Relaxed structures: monolayer GaS on Os(0001)

The learned potential PET-MAD placed the sheet on the contact. DFT then relaxed the sheet and the contact's outer planes.

The sheet on a slab of the contact (Ga14Os60S14), relaxed in r2SCAN+rVV10:
88
Lattice="-1.788 9.2905 0 -7.1519 -6.1937 0 0 0 29.7938" pbc="T T F"
Os -6.258 -3.613 7.063
Os -3.576 -3.097 7.063
Os -5.364 -1.032 7.063
Os -2.682 -0.516 7.063
Os 0 0 7.063
Os -7.152 1.032 7.063
Os -4.47 1.548 7.063
Os -1.788 2.065 7.063
Os -6.258 3.613 7.063
Os -3.576 4.129 7.063
Os -0.894 4.645 7.063
Os -2.682 6.71 7.063
Os -4.768 -4.129 9.12
Os -6.556 -2.065 9.12
Os -3.874 -1.548 9.12
Os -1.192 -1.032 9.12
Os -5.662 0.516 9.12
Os -2.98 1.032 9.12
Os -0.298 1.548 9.12
Os -7.45 2.581 9.12
Os -4.768 3.097 9.12
Os -2.086 3.613 9.12
Os -3.874 5.678 9.12
Os -1.192 6.194 9.12
Os -6.258 -3.613 11.299
Os -3.576 -3.097 11.299
Os -5.364 -1.032 11.299
Os -2.682 -0.516 11.299
Os 0 0 11.299
Os -7.152 1.032 11.299
Os -4.47 1.548 11.299
Os -1.788 2.065 11.299
Os -6.258 3.613 11.299
Os -3.576 4.129 11.299
Os -0.894 4.645 11.299
Os -2.682 6.71 11.299
Os -4.768 -4.129 13.476
Os -6.556 -2.065 13.476
Os -3.874 -1.548 13.476
Os -1.192 -1.032 13.476
Os -5.662 0.516 13.476
Os -2.98 1.032 13.476
Os -0.298 1.548 13.476
Os -7.45 2.581 13.476
Os -4.768 3.097 13.476
Os -2.086 3.613 13.476
Os -3.874 5.678 13.476
Os -1.192 6.194 13.476
Os -3.576 -3.097 15.491
Os -5.357 -1.05 15.506
Os -7.152 1.033 15.498
Os -6.246 3.628 15.506
Os -2.701 6.713 15.506
Os -6.194 -3.636 15.585
Os -8.024 -1.528 15.565
Os -2.734 -0.559 15.586
Os -4.499 1.557 15.567
Os -1.787 2.065 15.581
Os -8.932 3.067 15.567
Os -3.587 4.196 15.584
S -5.496 -4.024 17.912
S -7.252 -1.075 17.864
S -3.415 -0.956 17.915
S -5.26 2.004 17.869
S -3.588 5.001 17.911
S -1.773 8.384 17.871
S -1.783 2.071 17.992
Ga -3.57 -3.09 18.912
Ga -5.345 -0.036 18.985
Ga -7.114 3.136 18.984
Ga -1.825 6.212 18.982
Ga -7.241 -3.053 19.172
Ga -1.704 0.074 19.176
Ga -3.552 3.004 19.174
Ga -3.569 -3.088 21.384
Ga -5.369 -0.016 21.449
Ga -7.117 3.107 21.447
Ga -1.795 6.226 21.446
Ga -7.195 -3.097 21.586
Ga -1.763 0.056 21.589
Ga -3.536 3.066 21.587
S -5.323 -4.119 22.521
S -3.584 -1.055 22.522
S -3.587 5.199 22.52
S -7.166 -0.99 22.561
S -5.375 2.039 22.563
S -1.741 8.268 22.561
S -1.781 2.074 22.746

The sheet on a slab of the contact (Ga14Os72S14), relaxed in r2SCAN+rVV10:
100
Lattice="-1.788 9.2905 0 -7.1519 -6.1937 0 0 0 31.959" pbc="T T F"
Os -4.768 -4.129 7.082
Os -6.556 -2.065 7.082
Os -3.874 -1.548 7.082
Os -1.192 -1.032 7.082
Os -5.662 0.516 7.082
Os -2.98 1.032 7.082
Os -0.298 1.548 7.082
Os -7.45 2.581 7.082
Os -4.768 3.097 7.082
Os -2.086 3.613 7.082
Os -3.874 5.678 7.082
Os -1.192 6.194 7.082
Os -6.258 -3.613 9.149
Os -3.576 -3.097 9.149
Os -5.364 -1.032 9.149
Os -2.682 -0.516 9.149
Os 0 0 9.149
Os -7.152 1.032 9.149
Os -4.47 1.548 9.149
Os -1.788 2.065 9.149
Os -6.258 3.613 9.149
Os -3.576 4.129 9.149
Os -0.894 4.645 9.149
Os -2.682 6.71 9.149
Os -4.768 -4.129 11.298
Os -6.556 -2.065 11.298
Os -3.874 -1.548 11.298
Os -1.192 -1.032 11.298
Os -5.662 0.516 11.298
Os -2.98 1.032 11.298
Os -0.298 1.548 11.298
Os -7.45 2.581 11.298
Os -4.768 3.097 11.298
Os -2.086 3.613 11.298
Os -3.874 5.678 11.298
Os -1.192 6.194 11.298
Os -6.258 -3.613 13.499
Os -3.576 -3.097 13.499
Os -5.364 -1.032 13.499
Os -2.682 -0.516 13.499
Os 0 0 13.499
Os -7.152 1.032 13.499
Os -4.47 1.548 13.499
Os -1.788 2.065 13.499
Os -6.258 3.613 13.499
Os -3.576 4.129 13.499
Os -0.894 4.645 13.499
Os -2.682 6.71 13.499
Os -4.768 -4.129 15.646
Os -6.556 -2.065 15.646
Os -3.874 -1.548 15.646
Os -1.192 -1.032 15.646
Os -5.662 0.516 15.646
Os -2.98 1.032 15.646
Os -0.298 1.548 15.646
Os -7.45 2.581 15.646
Os -4.768 3.097 15.646
Os -2.086 3.613 15.646
Os -3.874 5.678 15.646
Os -1.192 6.194 15.646
Os -7.14 -6.181 17.686
Os -6.258 -3.613 17.669
Os -3.593 -3.093 17.687
Os -8.041 -1.564 17.687
Os -2.677 -0.548 17.744
Os -7.181 1.048 17.744
Os -3.551 4.146 17.741
Os -2.682 6.711 17.686
Os -5.412 -1.067 17.756
Os -4.468 1.55 17.76
Os -1.733 2.04 17.753
Os -6.264 3.672 17.751
S -2.651 -1.424 20.046
S -7.937 1.496 20.044
S -2.757 4.62 20.028
S -6.086 -1.464 20.093
S -1.007 1.658 20.086
S -6.255 4.501 20.083
S -4.451 1.563 20.17
Ga -6.237 -3.597 21.097
Ga -8.008 -0.539 21.175
Ga -0.847 -0.47 21.168
Ga -4.485 5.699 21.164
Ga -6.227 2.496 21.345
Ga -2.754 2.644 21.342
Ga -4.367 -0.439 21.351
Ga -6.234 -3.594 23.568
Ga -8.026 -0.518 23.639
Ga -0.847 -0.494 23.632
Ga -4.459 5.712 23.629
Ga -4.427 -0.455 23.763
Ga -6.207 2.561 23.759
Ga -2.705 2.595 23.757
S -6.245 -1.562 24.71
S -2.62 -1.533 24.742
S -8.042 1.539 24.747
S -0.839 1.571 24.703
S -6.253 4.689 24.702
S -2.674 4.696 24.744
S -4.446 1.568 24.91
